Relaxed surfaces of Zn2Sb3Bi (P21/c)

Miller indices refer to the conventional cell with roughly a = 10.3 Å, b = 8.6 Å, c = 9.0 Å, beta = 102.6°. A slab's termination, or an adsorbate's site, needn't be the most stable one. Unless it was free, the lattice is the bulk crystal's, which may come from another functional.

A (100) slab (8 Bi, 24 Sb and 16 Zn atoms), relaxed in r2SCAN:
48
Lattice="8.5725 0 0 0 8.9541 0 0 0 32.5524" pbc="T T F"
Bi 0.568 1.135 7.102
Bi 3.718 5.612 7.102
Zn 3.132 1.129 7.963
Zn 1.154 5.606 7.963
Sb 4.289 3.332 8.862
Sb 0.04 3.395 8.898
Sb 8.569 7.809 8.862
Sb 4.246 7.872 8.898
Zn 6.441 3.357 10.421
Zn 6.418 7.834 10.421
Sb 2.182 3.352 10.76
Sb 2.104 7.829 10.76
Sb 6.392 1.119 11.776
Sb 6.467 5.596 11.776
Zn 2.146 1.113 12.124
Zn 2.14 5.59 12.124
Sb 8.526 1.045 13.621
Sb 4.333 5.522 13.621
Sb 4.303 1.184 13.665
Sb 8.555 5.661 13.665
Zn 5.067 3.364 14.967
Zn 7.792 7.841 14.967
Bi 7.811 3.343 15.301
Bi 5.047 7.821 15.301
Bi 3.525 3.377 17.251
Bi 0.761 7.854 17.251
Zn 0.78 3.357 17.585
Zn 3.506 7.834 17.585
Sb 4.269 1.059 18.887
Sb 0.047 1.198 18.932
Sb 0.017 5.536 18.887
Sb 4.239 5.675 18.932
Zn 6.426 1.13 20.428
Zn 6.432 5.607 20.428
Sb 2.181 1.125 20.776
Sb 2.106 5.602 20.776
Sb 6.468 3.368 21.793
Sb 6.391 7.845 21.793
Zn 2.154 3.363 22.131
Zn 2.132 7.84 22.131
Sb 4.326 3.325 23.654
Sb 0.003 3.389 23.69
Sb 8.533 7.802 23.654
Sb 4.283 7.866 23.69
Zn 5.44 1.114 24.59
Zn 7.419 5.591 24.59
Bi 8.005 1.109 25.45
Bi 4.854 5.586 25.45

A (110) slab (8 Bi, 24 Sb and 16 Zn atoms), relaxed in r2SCAN:
48
Lattice="8.9541 0 0 -2.2369 13.1894 0 0 0 25.346" pbc="T T F"
Bi -1.103 11.533 7.192
Sb 5.621 6.676 7.536
Sb 1.083 6.778 7.551
Zn 3.333 2.731 7.811
Zn 7.865 2.715 7.773
Sb 3.353 0.118 7.9
Sb 7.858 0.11 7.877
Sb 5.606 3.923 8.139
Sb 1.115 4.015 8.069
Zn 3.368 11.99 8.131
Zn 3.364 6.981 8.907
Bi -1.146 7.38 9.385
Bi 3.386 9.731 9.625
Zn -1.119 10.147 9.561
Sb 3.349 0.199 10.739
Sb 7.842 0.264 10.717
Sb 1.054 3.889 10.92
Sb 5.657 3.881 10.983
Sb 1.011 10.593 11.125
Sb 5.732 10.661 11.138
Zn 7.837 5.384 11.28
Bi 3.352 5.647 11.39
Zn 1.132 1.317 11.585
Zn 5.581 1.292 11.575
Zn 1.112 10.392 13.761
Zn 5.617 10.417 13.771
Bi 7.845 6.062 13.956
Zn 3.36 6.326 14.066
Sb 5.465 1.048 14.208
Sb 1.233 1.116 14.221
Sb 1.189 7.82 14.426
Sb 5.54 7.828 14.364
Sb 3.356 11.445 14.629
Sb -1.105 11.511 14.607
Bi 7.812 1.979 15.721
Zn 3.362 1.562 15.785
Bi 3.389 4.329 15.961
Zn 7.834 4.728 16.439
Sb 5.591 7.786 17.207
Zn 5.593 12.909 17.216
Sb 1.128 7.694 17.277
Sb -1.109 11.592 17.446
Zn -1.09 8.978 17.535
Sb 3.34 11.599 17.469
Zn 3.333 8.994 17.573
Sb 1.16 4.931 17.795
Sb 5.576 5.033 17.811
Bi 3.346 0.176 18.154

A (210) slab (12 Bi, 36 Sb and 24 Zn atoms), relaxed in r2SCAN with the first 40 atoms held:
72
Lattice="8.9541 0 0 -2.2369 19.8601 0 0 0 29.3151" pbc="T T F"
Bi -1.112 14.829 11.557
Zn 3.363 9.951 11.759
Zn 3.358 14.973 11.857
Bi -1.121 10.142 12.033
Zn 1.123 3.643 12.141
Zn 5.6 3.63 12.148
Sb 1.049 6.289 12.353
Sb 5.67 6.277 12.385
Sb 1.194 16.288 12.636
Sb 5.528 16.301 12.604
Zn 1.12 18.934 12.848
Zn 5.597 18.947 12.84
Bi 3.365 12.435 12.956
Zn 7.84 7.604 13.132
Zn -1.119 12.626 13.229
Bi 3.356 7.748 13.432
Sb -1.118 19.649 14.006
Sb 3.359 19.605 14.031
Sb 5.526 2.517 14.558
Sb 1.193 2.551 14.563
Sb 1.051 12.626 14.752
Sb 5.672 12.66 14.757
Sb 1.125 15.388 15.309
Sb 5.602 15.431 15.284
Bi 7.842 7.428 15.883
Zn 3.363 2.551 16.086
Zn 3.358 7.573 16.184
Bi 7.833 2.742 16.359
Zn -1.114 16.103 16.468
Zn 3.363 16.09 16.475
Sb -1.188 18.749 16.68
Sb 3.433 18.736 16.711
Sb 5.528 8.9 16.931
Sb 1.194 8.887 16.962
Zn 1.12 11.534 17.174
Zn 5.597 11.547 17.167
Bi 3.365 5.035 17.283
Zn 7.84 0.204 17.458
Zn 7.835 5.226 17.556
Bi 3.356 0.348 17.759
Bi 1.161 2.478 7.011
Zn 5.625 2.363 8.076
Sb 7.816 3.832 8.234
Sb 3.422 3.806 8.313
Bi 3.383 19.582 8.6
Zn 1.132 0.67 9.036
Zn 7.856 6.326 9.022
Zn 3.344 6.301 9.063
Sb 1.129 7.414 9.724
Sb 5.596 7.351 9.745
Sb 5.543 10.128 10.183
Sb 1.178 10.178 10.198
Sb 3.331 0.118 10.404
Sb 7.888 0.171 10.411
Sb 7.837 2.961 10.945
Sb 3.362 2.887 11.005
Sb -1.119 12.29 18.31
Sb 3.361 12.215 18.37
Sb 3.309 15.005 18.904
Sb -1.088 15.059 18.911
Sb 1.066 4.999 19.117
Sb 5.654 5.049 19.132
Sb 1.115 7.763 19.591
Sb 5.601 7.826 19.571
Zn 3.341 8.851 20.293
Zn 7.854 8.876 20.252
Zn 1.111 14.507 20.28
Bi 5.578 15.455 20.716
Sb -1.179 11.37 21.002
Sb 3.381 11.345 21.081
Zn 5.572 12.813 21.239
Bi 1.082 12.699 22.304
